Relaxed surfaces of Ag2GaAlO4 (P-3m1)

Miller indices refer to the conventional cell with roughly a = 3.0 Å, c = 12.4 Å. A slab's termination, or an adsorbate's site, needn't be the most stable one. Unless it was free, the lattice is the bulk crystal's, which may come from another functional.

A (10-10) slab (6 Ag, 3 Al, 3 Ga and 12 O atoms), relaxed in r2SCAN:
24
Lattice="2.9312 0 0 0 12.3486 0 0 0 21.1693" pbc="T T F"
Ag 0 9.263 7.13
O 0 11.375 7.133
O 0 7.167 7.339
Ga 1.466 12.166 8.013
Al 1.466 6.427 8.155
O 0 1.001 8.761
Ag 0 3.134 8.826
O 0 5.273 8.839
O 1.466 7.156 9.846
Ag 1.466 9.248 9.774
O 1.466 11.334 9.78
Ga 0 0 10.585
Al 0 6.174 10.585
O 1.466 5.192 11.324
O 1.466 1.015 11.389
Ag 1.466 3.101 11.395
O 0 7.076 12.331
Ag 0 9.215 12.343
O 0 11.348 12.409
Al 1.466 5.921 13.014
Ga 1.466 0.183 13.156
O 0 5.182 13.83
O 0 0.974 14.036
Ag 0 3.086 14.04

A (10-10) slab with CO added as an adsorbate (12 Ag, 6 Al, 1 C, 6 Ga and 25 O atoms), relaxed in r2SCAN with the first 26 atoms held:
50
Lattice="5.8624 0 0 0 12.3486 0 0 0 21.1693" pbc="T T F"
Ag 0 9.263 5.88
Ag 2.931 9.263 5.88
O 0 11.375 5.883
O 2.931 11.375 5.883
O 0 7.167 6.089
O 2.931 7.167 6.089
Ga 1.466 12.166 6.763
Ga 4.397 12.166 6.763
Al 1.466 6.427 6.905
Al 4.397 6.427 6.905
O 0 1.001 7.511
O 2.931 1.001 7.511
Ag 0 3.134 7.576
Ag 2.931 3.134 7.576
O 0 5.273 7.589
O 2.931 5.273 7.589
Ag 1.466 9.248 8.524
Ag 4.397 9.248 8.524
O 1.466 11.334 8.53
O 4.397 11.334 8.53
O 1.466 7.156 8.596
O 4.397 7.156 8.596
Ga 0 0 9.335
Ga 2.931 0 9.335
Al 0 6.174 9.335
Al 2.931 6.174 9.335
O 1.466 1.022 10.138
O 4.397 1.013 10.141
Ag 4.397 3.097 10.137
O 1.466 5.215 10.101
O 4.397 5.184 10.061
Ag 1.465 3.12 10.152
O 2.951 7.083 11.067
O 5.843 7.083 11.067
Ag 2.936 9.218 11.088
Ag 5.858 9.218 11.088
O 0.001 11.348 11.159
O 2.93 11.349 11.159
Al 4.397 5.915 11.743
Al 1.464 5.998 11.808
Ga 1.466 0.189 11.903
Ga 4.397 0.184 11.907
O 2.943 5.174 12.577
O 5.85 5.173 12.575
O 0 0.973 12.788
O 2.932 0.973 12.788
Ag 2.934 3.084 12.778
Ag 5.86 3.084 12.777
C 1.494 7.14 13.723
O 1.535 7.427 14.811

A (10-10) slab with CO added as an adsorbate (12 Ag, 6 Al, 1 C, 6 Ga and 25 O atoms), relaxed in r2SCAN with the first 26 atoms held:
50
Lattice="5.8624 0 0 0 12.3486 0 0 0 21.1693" pbc="T T F"
Ag 0 9.263 5.88
Ag 2.931 9.263 5.88
O 0 11.375 5.883
O 2.931 11.375 5.883
O 0 7.167 6.089
O 2.931 7.167 6.089
Ga 1.466 12.166 6.763
Ga 4.397 12.166 6.763
Al 1.466 6.427 6.905
Al 4.397 6.427 6.905
O 0 1.001 7.511
O 2.931 1.001 7.511
Ag 0 3.134 7.576
Ag 2.931 3.134 7.576
O 0 5.273 7.589
O 2.931 5.273 7.589
Ag 1.466 9.248 8.524
Ag 4.397 9.248 8.524
O 1.466 11.334 8.53
O 4.397 11.334 8.53
O 1.466 7.156 8.596
O 4.397 7.156 8.596
Ga 0 0 9.335
Ga 2.931 0 9.335
Al 0 6.174 9.335
Al 2.931 6.174 9.335
O 1.46 5.212 10.131
O 4.403 5.211 10.131
O 1.46 1.018 10.158
O 4.402 1.018 10.158
Ag 1.462 3.107 10.225
Ag 4.399 3.107 10.225
O 0 7.1 11.039
O 2.932 7.144 11.044
Ag 0 9.228 11.06
Ag 2.931 9.256 11.077
O 0 11.323 11.067
O 2.931 11.346 11.161
Al 1.51 6.061 11.765
Al 4.355 6.061 11.764
Ga 1.474 0.139 11.913
Ga 4.387 0.138 11.912
O 2.932 5.301 12.608
O 2.93 0.996 12.751
O 0.002 5.542 12.775
O 5.861 0.678 12.914
Ag 2.929 3.147 12.85
Ag 5.859 2.691 13.386
C 0.005 4.642 13.923
O 0.02 5.144 14.996

A (10-10) slab with CO added as an adsorbate (12 Ag, 6 Al, 1 C, 6 Ga and 25 O atoms), relaxed in r2SCAN with the first 26 atoms held:
50
Lattice="5.8624 0 0 0 12.3486 0 0 0 21.1693" pbc="T T F"
Ag 0 9.263 5.88
Ag 2.931 9.263 5.88
O 0 11.375 5.883
O 2.931 11.375 5.883
O 0 7.167 6.089
O 2.931 7.167 6.089
Ga 1.466 12.166 6.763
Ga 4.397 12.166 6.763
Al 1.466 6.427 6.905
Al 4.397 6.427 6.905
O 0 1.001 7.511
O 2.931 1.001 7.511
Ag 0 3.134 7.576
Ag 2.931 3.134 7.576
O 0 5.273 7.589
O 2.931 5.273 7.589
Ag 1.466 9.248 8.524
Ag 4.397 9.248 8.524
O 1.466 11.334 8.53
O 4.397 11.334 8.53
O 1.466 7.156 8.596
O 4.397 7.156 8.596
Ga 0 0 9.335
Ga 2.931 0 9.335
Al 0 6.174 9.335
Al 2.931 6.174 9.335
O 1.466 1.017 10.141
O 4.397 1.016 10.14
O 1.466 5.192 10.077
O 4.397 5.192 10.077
Ag 1.466 3.101 10.154
Ag 4.397 3.101 10.165
O 0.001 7.08 11.076
O 2.931 7.081 11.075
Ag 0.001 9.217 11.09
Ag 2.931 9.217 11.09
O 0.001 11.346 11.154
O 2.931 11.346 11.153
Al 1.466 5.931 11.762
Al 4.397 5.93 11.764
Ga 1.466 0.18 11.907
Ga 4.397 0.179 11.905
O 0 5.197 12.587
O 2.932 5.198 12.586
O 2.934 0.964 12.787
O 5.861 0.965 12.786
Ag 2.934 3.09 12.835
Ag 5.859 3.09 12.834
C 1.482 3.599 14.979
O 1.486 4.488 15.675

A (10-10) slab with CO added as an adsorbate (12 Ag, 6 Al, 1 C, 6 Ga and 25 O atoms), relaxed in r2SCAN with the first 26 atoms held:
50
Lattice="5.8624 0 0 0 12.3486 0 0 0 21.1693" pbc="T T F"
Ag 0 9.263 5.88
Ag 2.931 9.263 5.88
O 0 11.375 5.883
O 2.931 11.375 5.883
O 0 7.167 6.089
O 2.931 7.167 6.089
Ga 1.466 12.166 6.763
Ga 4.397 12.166 6.763
Al 1.466 6.427 6.905
Al 4.397 6.427 6.905
O 0 1.001 7.511
O 2.931 1.001 7.511
Ag 0 3.134 7.576
Ag 2.931 3.134 7.576
O 0 5.273 7.589
O 2.931 5.273 7.589
Ag 1.466 9.248 8.524
Ag 4.397 9.248 8.524
O 1.466 11.334 8.53
O 4.397 11.334 8.53
O 1.466 7.156 8.596
O 4.397 7.156 8.596
Ga 0 0 9.335
Ga 2.931 0 9.335
Al 0 6.174 9.335
Al 2.931 6.174 9.335
O 1.466 1.015 10.141
O 4.397 1.015 10.141
O 1.465 5.192 10.076
O 4.397 5.191 10.076
Ag 1.458 3.1 10.159
Ag 4.403 3.1 10.159
O 0 7.083 11.069
O 2.931 7.076 11.083
Ag 0 9.216 11.086
Ag 2.931 9.216 11.095
O 0 11.342 11.144
O 2.931 11.349 11.166
Al 1.465 5.927 11.763
Al 4.397 5.928 11.763
Ga 1.466 0.18 11.906
Ga 4.4 0.18 11.906
O 0 5.207 12.587
O 2.931 5.181 12.581
O 0.002 0.947 12.792
O 2.933 0.984 12.78
Ag 2.936 3.088 12.777
Ag 0.004 3.089 12.915
C 0.344 3.649 15.273
O 0.972 4.428 15.797

A (10-10) slab with H2O added as an adsorbate (12 Ag, 6 Al, 6 Ga, 2 H and 25 O atoms), relaxed in r2SCAN with the first 26 atoms held:
51
Lattice="5.8624 0 0 0 12.3486 0 0 0 21.1693" pbc="T T F"
Ag 0 9.263 5.88
Ag 2.931 9.263 5.88
O 0 11.375 5.883
O 2.931 11.375 5.883
O 0 7.167 6.089
O 2.931 7.167 6.089
Ga 1.466 12.166 6.763
Ga 4.397 12.166 6.763
Al 1.466 6.427 6.905
Al 4.397 6.427 6.905
O 0 1.001 7.511
O 2.931 1.001 7.511
Ag 0 3.134 7.576
Ag 2.931 3.134 7.576
O 0 5.273 7.589
O 2.931 5.273 7.589
Ag 1.466 9.248 8.524
Ag 4.397 9.248 8.524
O 1.466 11.334 8.53
O 4.397 11.334 8.53
O 1.466 7.156 8.596
O 4.397 7.156 8.596
Ga 0 0 9.335
Ga 2.931 0 9.335
Al 0 6.174 9.335
Al 2.931 6.174 9.335
O 1.466 1.026 10.138
O 4.397 1.013 10.141
Ag 4.397 3.093 10.129
O 1.466 5.219 10.114
O 4.397 5.178 10.056
Ag 1.466 3.125 10.153
O 2.956 7.081 11.064
O 5.838 7.081 11.064
Ag 2.937 9.219 11.093
Ag 5.857 9.219 11.093
O 0.001 11.352 11.16
O 2.93 11.352 11.16
Al 4.397 5.911 11.729
Al 1.465 6.039 11.817
Ga 1.466 0.189 11.901
Ga 4.397 0.183 11.906
O 2.958 5.179 12.591
O 5.835 5.178 12.591
O 0 0.974 12.79
O 2.931 0.975 12.789
Ag 2.938 3.085 12.772
Ag 5.856 3.084 12.772
O 1.466 7.097 13.581
H 0.7 6.601 13.922
H 2.231 6.6 13.92

A (10-10) slab with H2O added as an adsorbate (12 Ag, 6 Al, 6 Ga, 2 H and 25 O atoms), relaxed in r2SCAN with the first 26 atoms held:
51
Lattice="5.8624 0 0 0 12.3486 0 0 0 21.1693" pbc="T T F"
Ag 0 9.263 5.88
Ag 2.931 9.263 5.88
O 0 11.375 5.883
O 2.931 11.375 5.883
O 0 7.167 6.089
O 2.931 7.167 6.089
Ga 1.466 12.166 6.763
Ga 4.397 12.166 6.763
Al 1.466 6.427 6.905
Al 4.397 6.427 6.905
O 0 1.001 7.511
O 2.931 1.001 7.511
Ag 0 3.134 7.576
Ag 2.931 3.134 7.576
O 0 5.273 7.589
O 2.931 5.273 7.589
Ag 1.466 9.248 8.524
Ag 4.397 9.248 8.524
O 1.466 11.334 8.53
O 4.397 11.334 8.53
O 1.466 7.156 8.596
O 4.397 7.156 8.596
Ga 0 0 9.335
Ga 2.931 0 9.335
Al 0 6.174 9.335
Al 2.931 6.174 9.335
O 1.466 1.02 10.143
O 4.397 1.006 10.147
Ag 4.396 3.092 10.132
O 1.469 5.22 10.107
O 4.392 5.18 10.052
Ag 1.467 3.125 10.155
O 2.958 7.086 11.068
O 5.836 7.075 11.065
Ag 2.948 9.214 11.068
Ag 5.859 9.207 11.09
O 0.002 11.338 11.156
O 2.931 11.336 11.16
Al 4.401 5.892 11.74
Al 1.447 6.011 11.833
Ga 1.465 0.177 11.903
Ga 4.398 0.171 11.908
O 5.844 5.132 12.548
O 2.947 5.167 12.587
O 0.001 0.946 12.803
O 2.932 0.956 12.792
Ag 2.937 3.073 12.772
Ag 5.86 3.056 12.765
H 2.086 7.977 13.333
O 1.509 7.221 13.506
H 2.043 6.609 14.039

A (10-10) slab with H2O added as an adsorbate (12 Ag, 6 Al, 6 Ga, 2 H and 25 O atoms), relaxed in r2SCAN with the first 26 atoms held:
51
Lattice="5.8624 0 0 0 12.3486 0 0 0 21.1693" pbc="T T F"
Ag 0 9.263 5.88
Ag 2.931 9.263 5.88
O 0 11.375 5.883
O 2.931 11.375 5.883
O 0 7.167 6.089
O 2.931 7.167 6.089
Ga 1.466 12.166 6.763
Ga 4.397 12.166 6.763
Al 1.466 6.427 6.905
Al 4.397 6.427 6.905
O 0 1.001 7.511
O 2.931 1.001 7.511
Ag 0 3.134 7.576
Ag 2.931 3.134 7.576
O 0 5.273 7.589
O 2.931 5.273 7.589
Ag 1.466 9.248 8.524
Ag 4.397 9.248 8.524
O 1.466 11.334 8.53
O 4.397 11.334 8.53
O 1.466 7.156 8.596
O 4.397 7.156 8.596
Ga 0 0 9.335
Ga 2.931 0 9.335
Al 0 6.174 9.335
Al 2.931 6.174 9.335
O 4.397 1.028 10.128
Ag 4.397 3.108 10.133
O 1.466 5.184 10.072
O 4.397 5.194 10.073
O 1.466 0.993 10.17
Ag 1.466 3.082 10.151
O 0.001 7.072 11.08
O 2.929 7.072 11.08
Ag 2.934 9.21 11.093
Ag 5.858 9.212 11.094
O 2.95 11.342 11.143
O 5.844 11.345 11.142
Al 1.467 5.918 11.76
Al 4.398 5.922 11.763
Ga 1.467 0.077 11.949
Ga 4.396 0.198 11.876
O 0.001 5.18 12.581
O 2.932 5.179 12.581
O 2.944 0.975 12.794
O 5.848 0.976 12.797
Ag 2.935 3.085 12.777
Ag 5.86 3.087 12.78
O 1.427 11.334 13.889
H 0.686 11.921 14.126
H 2.201 11.838 14.19

A (10-10) slab with H2O added as an adsorbate (12 Ag, 6 Al, 6 Ga, 2 H and 25 O atoms), relaxed in r2SCAN with the first 26 atoms held:
51
Lattice="5.8624 0 0 0 12.3486 0 0 0 21.1693" pbc="T T F"
Ag 0 9.263 5.88
Ag 2.931 9.263 5.88
O 0 11.375 5.883
O 2.931 11.375 5.883
O 0 7.167 6.089
O 2.931 7.167 6.089
Ga 1.466 12.166 6.763
Ga 4.397 12.166 6.763
Al 1.466 6.427 6.905
Al 4.397 6.427 6.905
O 0 1.001 7.511
O 2.931 1.001 7.511
Ag 0 3.134 7.576
Ag 2.931 3.134 7.576
O 0 5.273 7.589
O 2.931 5.273 7.589
Ag 1.466 9.248 8.524
Ag 4.397 9.248 8.524
O 1.466 11.334 8.53
O 4.397 11.334 8.53
O 1.466 7.156 8.596
O 4.397 7.156 8.596
Ga 0 0 9.335
Ga 2.931 0 9.335
Al 0 6.174 9.335
Al 2.931 6.174 9.335
O 4.392 1.025 10.128
Ag 4.396 3.107 10.133
O 1.466 5.186 10.074
O 4.397 5.197 10.076
O 1.469 0.992 10.163
Ag 1.467 3.081 10.15
O 0.001 7.081 11.076
O 2.93 7.079 11.078
Ag 2.942 9.212 11.075
Ag 5.861 9.221 11.092
O 5.842 11.347 11.135
O 2.95 11.336 11.15
Al 1.466 5.923 11.76
Al 4.398 5.926 11.763
Ga 4.4 0.207 11.889
Ga 1.453 0.095 11.958
O 0.001 5.197 12.588
O 2.932 5.189 12.583
O 2.935 0.978 12.795
O 5.856 1.004 12.768
Ag 0.001 3.102 12.77
Ag 2.933 3.088 12.775
H 2.255 10.515 13.604
O 1.524 11.126 13.754
H 1.913 11.842 14.28

A (10-10) slab (12 Ag, 6 Al, 6 Ga and 24 O atoms), relaxed in HSE06+D4 with the first 26 atoms held:
48
Lattice="5.8624 0 0 0 12.3486 0 0 0 21.1693" pbc="T T F"
Ag 0 9.263 5.88
Ag 2.931 9.263 5.88
O 0 11.375 5.883
O 2.931 11.375 5.883
O 0 7.167 6.089
O 2.931 7.167 6.089
Ga 1.466 12.166 6.763
Ga 4.397 12.166 6.763
Al 1.466 6.427 6.905
Al 4.397 6.427 6.905
O 0 1.001 7.511
O 2.931 1.001 7.511
Ag 0 3.134 7.576
Ag 2.931 3.134 7.576
O 0 5.273 7.589
O 2.931 5.273 7.589
Ag 1.466 9.248 8.524
Ag 4.397 9.248 8.524
O 1.466 11.334 8.53
O 4.397 11.334 8.53
O 1.466 7.156 8.596
O 4.397 7.156 8.596
Ga 0 0 9.335
Ga 2.931 0 9.335
Al 0 6.174 9.335
Al 2.931 6.174 9.335
O 1.466 1.022 10.124
O 4.397 1.022 10.124
Ag 1.466 3.101 10.137
Ag 4.397 3.101 10.137
O 1.466 5.184 10.06
O 4.397 5.184 10.06
O 0 7.075 11.066
O 2.931 7.075 11.066
Ag 0 9.215 11.107
Ag 2.931 9.215 11.107
O 0 11.35 11.145
O 2.931 11.35 11.145
Al 1.466 5.913 11.739
Al 4.397 5.913 11.739
Ga 1.466 0.193 11.879
Ga 4.397 0.193 11.879
O 0 5.175 12.553
O 2.931 5.175 12.553
O 0 0.985 12.749
O 2.931 0.985 12.749
Ag 0 3.09 12.793
Ag 2.931 3.09 12.793

A (10-10) slab with CO added as an adsorbate (12 Ag, 6 Al, 1 C, 6 Ga and 25 O atoms), relaxed in HSE06+D4 with the first 26 atoms held:
50
Lattice="5.8624 0 0 0 12.3486 0 0 0 21.1693" pbc="T T F"
Ag 0 9.263 5.88
Ag 2.931 9.263 5.88
O 0 11.375 5.883
O 2.931 11.375 5.883
O 0 7.167 6.089
O 2.931 7.167 6.089
Ga 1.466 12.166 6.763
Ga 4.397 12.166 6.763
Al 1.466 6.427 6.905
Al 4.397 6.427 6.905
O 0 1.001 7.511
O 2.931 1.001 7.511
Ag 0 3.134 7.576
Ag 2.931 3.134 7.576
O 0 5.273 7.589
O 2.931 5.273 7.589
Ag 1.466 9.248 8.524
Ag 4.397 9.248 8.524
O 1.466 11.334 8.53
O 4.397 11.334 8.53
O 1.466 7.156 8.596
O 4.397 7.156 8.596
Ga 0 0 9.335
Ga 2.931 0 9.335
Al 0 6.174 9.335
Al 2.931 6.174 9.335
O 1.466 5.175 10.048
O 1.466 1.018 10.127
O 4.397 1.027 10.125
Ag 1.466 3.096 10.132
Ag 4.397 3.117 10.146
O 4.397 5.203 10.086
O 0.018 7.078 11.057
O 2.913 7.078 11.057
Ag 0.004 9.213 11.101
Ag 2.927 9.213 11.101
O 2.932 11.346 11.145
O 5.861 11.346 11.145
Al 1.465 5.902 11.721
Al 4.396 5.975 11.778
Ga 1.466 0.188 11.88
Ga 4.397 0.192 11.876
O 0.012 5.163 12.55
O 2.919 5.162 12.55
O 0 0.976 12.754
O 2.931 0.976 12.754
Ag 0.002 3.081 12.783
Ag 2.929 3.081 12.783
C 4.4 7.162 13.717
O 4.406 7.482 14.79

A (10-10) slab with CO added as an adsorbate (12 Ag, 6 Al, 1 C, 6 Ga and 25 O atoms), relaxed in HSE06+D4 with the first 26 atoms held:
50
Lattice="5.8624 0 0 0 12.3486 0 0 0 21.1693" pbc="T T F"
Ag 0 9.263 5.88
Ag 2.931 9.263 5.88
O 0 11.375 5.883
O 2.931 11.375 5.883
O 0 7.167 6.089
O 2.931 7.167 6.089
Ga 1.466 12.166 6.763
Ga 4.397 12.166 6.763
Al 1.466 6.427 6.905
Al 4.397 6.427 6.905
O 0 1.001 7.511
O 2.931 1.001 7.511
Ag 0 3.134 7.576
Ag 2.931 3.134 7.576
O 0 5.273 7.589
O 2.931 5.273 7.589
Ag 1.466 9.248 8.524
Ag 4.397 9.248 8.524
O 1.466 11.334 8.53
O 4.397 11.334 8.53
O 1.466 7.156 8.596
O 4.397 7.156 8.596
Ga 0 0 9.335
Ga 2.931 0 9.335
Al 0 6.174 9.335
Al 2.931 6.174 9.335
O 1.46 1.022 10.146
O 4.402 1.022 10.145
O 1.459 5.204 10.118
O 4.403 5.203 10.118
Ag 1.46 3.106 10.226
Ag 4.402 3.106 10.226
O 0 7.1 11.029
O 2.931 7.145 11.029
Ag 0 9.226 11.076
Ag 2.931 9.254 11.095
O 0 11.318 11.05
O 2.931 11.344 11.147
Al 1.509 6.052 11.737
Al 4.351 6.051 11.738
Ga 1.476 0.141 11.887
Ga 4.386 0.142 11.886
O 2.93 5.296 12.576
O 2.931 1.003 12.713
O 5.861 5.513 12.732
O 5.861 0.67 12.883
Ag 2.93 3.149 12.863
Ag 5.858 2.667 13.381
C 5.86 4.64 13.871
O 5.86 5.154 14.936
